Relaxed point defects in ZnBeTe2 (I-42d)

Each is one defect in a periodic cell, named by the atoms that it adds and removes. Nearby atoms may have rearranged, and its site needn't be the most stable one. Unless it was free, the lattice is the bulk crystal's, which may come from another functional.

Sb in place of one Te atom (Be32SbTe63Zn32, charge -1), relaxed in r2SCAN:
128
Lattice="0 -11.7977 -11.6882 -11.7977 0 -11.6882 11.7977 0 -11.6882" pbc="T T T"
Te -1.458 -10.466 -30.69
Be -0.008 -11.796 -29.225
Zn -2.933 -8.865 -29.245
Te -4.573 -10.314 -27.766
Te 1.321 -10.314 -27.766
Te -1.319 -7.378 -27.763
Zn 2.948 -11.794 -26.317
Be -5.894 -8.856 -26.297
Be 0.001 -8.849 -26.297
Zn -2.944 -5.902 -26.303
Te -7.37 -10.155 -24.852
Te -1.484 -10.168 -24.838
Te 4.421 -10.171 -24.836
Te -4.421 -7.524 -24.836
Te 1.48 -7.525 -24.837
Te -1.482 -4.267 -24.835
Zn -5.925 -11.793 -23.389
Be -8.859 -8.87 -23.352
Be -2.957 -8.85 -23.368
Be 2.951 -8.847 -23.371
Zn -5.901 -5.899 -23.366
Zn 0.001 -5.892 -23.383
Be -2.945 -2.943 -23.357
Zn -11.708 -11.73 -23.301
Sb -10.1 -10.33 -21.919
Te -4.279 -10.327 -21.913
Te 1.628 -10.328 -21.914
Te 7.537 -10.329 -21.913
Te -7.525 -7.354 -21.918
Te -1.631 -7.367 -21.915
Te 4.27 -7.367 -21.912
Te -4.265 -4.429 -21.911
Te 1.627 -4.422 -21.912
Te -1.633 -1.461 -21.931
Zn -11.707 -8.914 -20.551
Be -8.862 -11.772 -20.462
Zn 5.907 -8.851 -20.466
Zn -5.924 -8.846 -20.462
Zn -0.003 -8.846 -20.462
Zn -5.893 -2.95 -20.456
Zn -0.007 -2.917 -20.469
Be -8.848 -5.907 -20.438
Be -2.95 -5.897 -20.443
Be 2.949 -5.892 -20.447
Be -2.931 -0.002 -20.441
Te -7.357 -10.486 -18.98
Te -1.472 -10.476 -18.992
Te 4.43 -10.476 -18.991
Te -10.341 -7.212 -18.993
Te -4.432 -7.219 -18.993
Te 1.469 -7.219 -18.99
Te 7.371 -7.22 -18.99
Te -7.366 -4.573 -18.99
Te -1.465 -4.574 -18.998
Te 4.431 -4.573 -18.989
Te -4.428 -1.318 -18.99
Te 1.473 -1.319 -18.986
Zn -8.852 -8.842 -17.573
Be -5.896 -11.787 -17.519
Be -0.002 -11.796 -17.519
Zn 2.947 -8.851 -17.531
Zn -2.953 -8.843 -17.538
Be -11.785 -5.9 -17.528
Be -5.901 -5.899 -17.524
Be -0.004 -5.895 -17.524
Be 5.898 -5.9 -17.528
Zn -2.949 -2.95 -17.543
Zn 2.934 -2.94 -17.546
Be -5.897 -0.002 -17.522
Te -4.572 -10.317 -16.063
Te 1.32 -10.319 -16.062
Te -7.221 -7.383 -16.074
Te -1.32 -7.378 -16.07
Te 4.581 -7.376 -16.069
Te -10.479 -4.417 -16.071
Te -4.579 -4.418 -16.07
Te 1.32 -4.419 -16.069
Te 7.221 -4.42 -16.069
Te -7.222 -1.475 -16.066
Te -1.321 -1.482 -16.068
Te 4.582 -1.483 -16.07
Zn -2.935 -11.779 -14.601
Be -5.896 -8.844 -14.604
Be -0.006 -8.849 -14.589
Zn -8.846 -5.897 -14.627
Zn -2.949 -5.899 -14.617
Zn 2.937 -5.905 -14.611
Be -0.004 -2.953 -14.603
Be -11.787 -2.949 -14.601
Be -5.9 -2.948 -14.603
Be 5.901 -2.947 -14.6
Zn -8.854 -0.006 -14.587
Zn -2.954 -0.002 -14.625
Te 1.488 -7.528 -13.153
Te 1.483 -1.629 -13.151
Te -1.47 -10.179 -13.137
Te -4.417 -7.528 -13.146
Te -7.38 -4.272 -13.149
Te -1.477 -4.275 -13.142
Te 4.424 -4.272 -13.149
Te -10.335 -1.635 -13.15
Te -4.422 -1.625 -13.146
Te 7.384 -1.629 -13.148
Be -2.932 -8.845 -11.683
Zn -5.897 -5.898 -11.703
Zn -0.004 -5.93 -11.691
Be -2.953 -2.953 -11.684
Be 2.949 -2.956 -11.681
Be -8.852 -2.937 -11.689
Zn -0.002 -0.002 -11.701
Zn 5.908 0 -11.692
Te -1.628 -7.374 -10.209
Te -4.266 -4.436 -10.226
Te 1.631 -4.438 -10.228
Te -7.528 -1.473 -10.223
Te -1.63 -1.47 -10.226
Te 4.271 -1.472 -10.225
Be -2.943 -5.906 -8.767
Zn 0.005 -2.957 -8.78
Zn -5.905 -2.947 -8.8
Be -2.957 0.001 -8.76
Be 2.951 -0.002 -8.757
Te -1.468 -4.58 -7.304
Te -4.436 -1.323 -7.303
Te 1.468 -1.321 -7.302
Zn -2.947 -2.948 -5.858
Zn 2.953 -2.95 -5.847
Te -1.323 -1.481 -4.378

Sb in place of one Te atom (Be32SbTe63Zn32, atomic moments summing to 0.6 μB), relaxed in r2SCAN:
128
Lattice="0 -11.7977 -11.6882 -11.7977 0 -11.6882 11.7977 0 -11.6882" pbc="T T T"
Be -2.947 -11.794 -32.126
Be 2.947 -11.789 -32.133
Te -1.475 -10.473 -30.671
Be 0 -5.896 -29.211
Te -4.572 -10.319 -27.766
Te 1.321 -10.315 -27.758
Te -1.32 -7.376 -27.755
Be 0.001 -8.848 -26.291
Be 5.899 -8.847 -26.289
Te -7.36 -10.172 -24.872
Te -1.483 -10.168 -24.838
Te 4.418 -10.171 -24.836
Te -4.416 -7.523 -24.835
Te 1.482 -7.525 -24.838
Te -1.476 -4.265 -24.832
Be -2.95 -8.848 -23.368
Be 2.95 -8.847 -23.37
Zn 0.003 -5.898 -23.385
Be -2.936 -2.938 -23.372
Sb -10.089 -10.306 -21.887
Te -4.272 -10.329 -21.917
Te 1.629 -10.331 -21.919
Te 7.528 -10.331 -21.915
Te -7.546 -7.398 -21.916
Te -1.631 -7.362 -21.916
Te 4.269 -7.365 -21.917
Te -4.266 -4.424 -21.911
Te 1.628 -4.428 -21.913
Te -1.605 -1.446 -21.903
Zn -11.76 -8.917 -20.524
Zn -5.903 -8.86 -20.458
Zn 0 -8.847 -20.472
Zn 5.9 -8.847 -20.47
Be -8.862 -5.917 -20.451
Zn 0.009 -2.943 -20.455
Be -2.948 -5.897 -20.446
Be 2.95 -5.896 -20.447
Te -7.351 -10.484 -18.968
Te -1.468 -10.475 -18.999
Te 4.433 -10.477 -18.997
Te -10.343 -7.219 -18.988
Te -4.435 -7.22 -18.999
Te 1.465 -7.22 -18.996
Te 7.368 -7.219 -18.994
Te -7.37 -4.589 -19.003
Te -1.468 -4.575 -18.996
Te 4.432 -4.576 -18.992
Te -4.433 -1.328 -18.994
Te 1.475 -1.328 -18.977
Zn -8.855 -8.845 -17.554
Zn -2.954 -8.85 -17.552
Zn 2.95 -8.847 -17.551
Zn 8.852 -8.848 -17.548
Be -5.903 -5.902 -17.527
Be 0 -5.895 -17.528
Be 5.9 -5.897 -17.531
Zn -2.949 -2.951 -17.543
Zn 2.953 -2.949 -17.539
Be -5.898 -0.002 -17.528
Be -0.003 0 -17.527
Be 5.909 -0.007 -17.511
Te -4.568 -10.315 -16.06
Te 1.32 -10.316 -16.077
Te -7.222 -7.384 -16.073
Te -1.328 -7.377 -16.086
Te 4.579 -7.377 -16.077
Te -10.473 -4.408 -16.064
Te -4.581 -4.419 -16.076
Te 1.319 -4.414 -16.073
Te 7.225 -4.417 -16.068
Te -7.219 -1.491 -16.085
Te -1.321 -1.485 -16.072
Te 4.586 -1.489 -16.057
Be -0.004 -8.839 -14.62
Be 5.912 -8.847 -14.623
Zn -8.847 -5.9 -14.623
Zn -2.95 -5.898 -14.625
Zn 2.95 -5.893 -14.634
Zn 8.852 -5.896 -14.622
Be -5.9 -2.95 -14.605
Be -0.002 -2.951 -14.601
Be 5.907 -2.954 -14.597
Zn -2.947 -0.001 -14.625
Zn 2.95 -0.001 -14.624
Te -4.418 -7.525 -13.152
Te 1.479 -7.517 -13.174
Te -7.385 -4.268 -13.15
Te -4.417 -1.628 -13.153
Te -1.476 -10.152 -13.145
Te -1.478 -4.278 -13.149
Te 4.422 -4.279 -13.143
Te -10.31 -1.609 -13.134
Te 1.486 -1.631 -13.149
Te 7.389 -1.625 -13.141
Be 2.934 -8.882 -11.756
Zn 0.034 -11.736 -11.688
Be -2.947 -8.835 -11.673
Zn -5.902 -5.897 -11.704
Zn -0.003 -5.915 -11.693
Zn 5.898 -5.907 -11.695
Be -2.948 -2.952 -11.686
Be 2.95 -2.954 -11.68
Be -8.844 -2.942 -11.674
Zn -5.905 0 -11.702
Zn 0.001 -0.001 -11.705
Zn 5.898 0 -11.695
Te -1.626 -7.37 -10.208
Te -4.268 -4.432 -10.231
Te 1.63 -4.438 -10.232
Te -7.519 -1.469 -10.22
Te -1.627 -1.467 -10.23
Te 4.269 -1.469 -10.227
Be -2.948 -5.899 -8.766
Zn -5.895 -2.951 -8.787
Zn 0.003 -2.955 -8.786
Zn 5.894 -2.951 -8.776
Be -2.951 -0.001 -8.762
Be 2.95 0.001 -8.761
Te -1.466 -4.575 -7.304
Te -4.426 -1.324 -7.301
Te 1.468 -1.325 -7.312
Zn 2.949 -2.957 -5.867
Zn -2.946 -2.95 -5.857
Be 0.002 0.001 -5.845
Te -1.315 -1.476 -4.381
Be 0.001 -2.939 -2.911
Zn -2.941 -0.003 -2.929
Zn 2.954 -0.007 -2.947
